Relaxed point defects in MgSi23 (Pm-3n)

Each is one defect in a periodic cell, named by the atoms that it adds and removes. Nearby atoms may have rearranged, and its site needn't be the most stable one. Unless it was free, the lattice is the bulk crystal's, which may come from another functional.

Pb in place of one Mg atom (MgPbSi46), relaxed in r2SCAN:
48
Lattice="10.193 0 0 0 10.193 0 0 0 10.193" pbc="T T T"
Pb 0 0 0
Si 3.146 1.196 0
Si 7.047 1.196 0
Si 5.097 2.55 0
Si 5.097 7.643 0
Si 3.146 8.997 0
Si 7.047 8.997 0
Si 0 3.146 1.196
Si 0 7.047 1.196
Si 1.874 1.874 1.874
Si 8.319 1.874 1.874
Si 1.874 8.319 1.874
Si 8.319 8.319 1.874
Si 5.097 3.906 1.955
Si 5.097 6.287 1.955
Si 0 5.097 2.55
Si 1.196 0 3.146
Si 8.997 0 3.146
Si 3.237 3.237 3.237
Si 6.956 3.237 3.237
Si 3.237 6.956 3.237
Si 6.956 6.956 3.237
Si 1.955 5.097 3.906
Si 8.238 5.097 3.906
Si 2.55 0 5.097
Si 7.643 0 5.097
Si 3.906 1.955 5.097
Si 6.287 1.955 5.097
Mg 5.097 5.097 5.097
Si 3.906 8.238 5.097
Si 6.287 8.238 5.097
Si 1.955 5.097 6.287
Si 8.238 5.097 6.287
Si 1.196 0 7.047
Si 8.997 0 7.047
Si 3.237 3.237 6.956
Si 6.956 3.237 6.956
Si 3.237 6.956 6.956
Si 6.956 6.956 6.956
Si 0 5.097 7.643
Si 5.097 3.906 8.238
Si 5.097 6.287 8.238
Si 1.874 1.874 8.319
Si 8.319 1.874 8.319
Si 1.874 8.319 8.319
Si 8.319 8.319 8.319
Si 0 3.146 8.997
Si 0 7.047 8.997

Pb in place of one Si atom (Mg2PbSi45), relaxed in r2SCAN:
48
Lattice="10.193 0 0 0 10.193 0 0 0 10.193" pbc="T T T"
Mg 10.183 0.004 0.003
Si 3.152 1.198 0.002
Si 7.043 1.194 0.002
Si 5.099 2.547 0.002
Si 5.098 7.651 0.002
Si 3.151 9.001 0.002
Si 7.042 9.003 0.002
Si 10.188 3.159 1.188
Si 10.187 7.04 1.188
Si 1.868 1.896 1.838
Si 8.317 1.883 1.845
Si 1.868 8.302 1.838
Si 8.316 8.315 1.846
Si 5.113 3.913 1.943
Si 5.113 6.286 1.943
Si 0.009 5.099 2.554
Si 1.077 0.003 2.947
Si 8.936 0.003 3.1
Si 3.239 3.263 3.204
Si 6.984 3.255 3.218
Si 3.239 6.936 3.205
Si 6.984 6.943 3.218
Si 1.956 5.1 3.904
Si 8.257 5.099 3.906
Pb 2.553 0.004 5.099
Si 7.651 0.002 5.098
Si 6.365 2 5.098
Si 4.031 2.156 5.098
Mg 5.113 5.1 5.1
Si 4.03 8.045 5.098
Si 6.364 8.198 5.099
Si 1.956 5.1 6.293
Si 8.257 5.099 6.289
Si 3.239 3.263 6.992
Si 6.983 3.255 6.979
Si 3.239 6.936 6.992
Si 6.983 6.943 6.979
Si 8.935 0.003 7.097
Si 1.076 0.003 7.252
Si 0.008 5.099 7.642
Si 5.112 3.913 8.254
Si 5.112 6.286 8.254
Si 1.869 1.897 8.359
Si 8.317 1.883 8.351
Si 1.868 8.302 8.359
Si 8.316 8.315 8.351
Si 10.188 3.16 9.008
Si 10.187 7.039 9.008
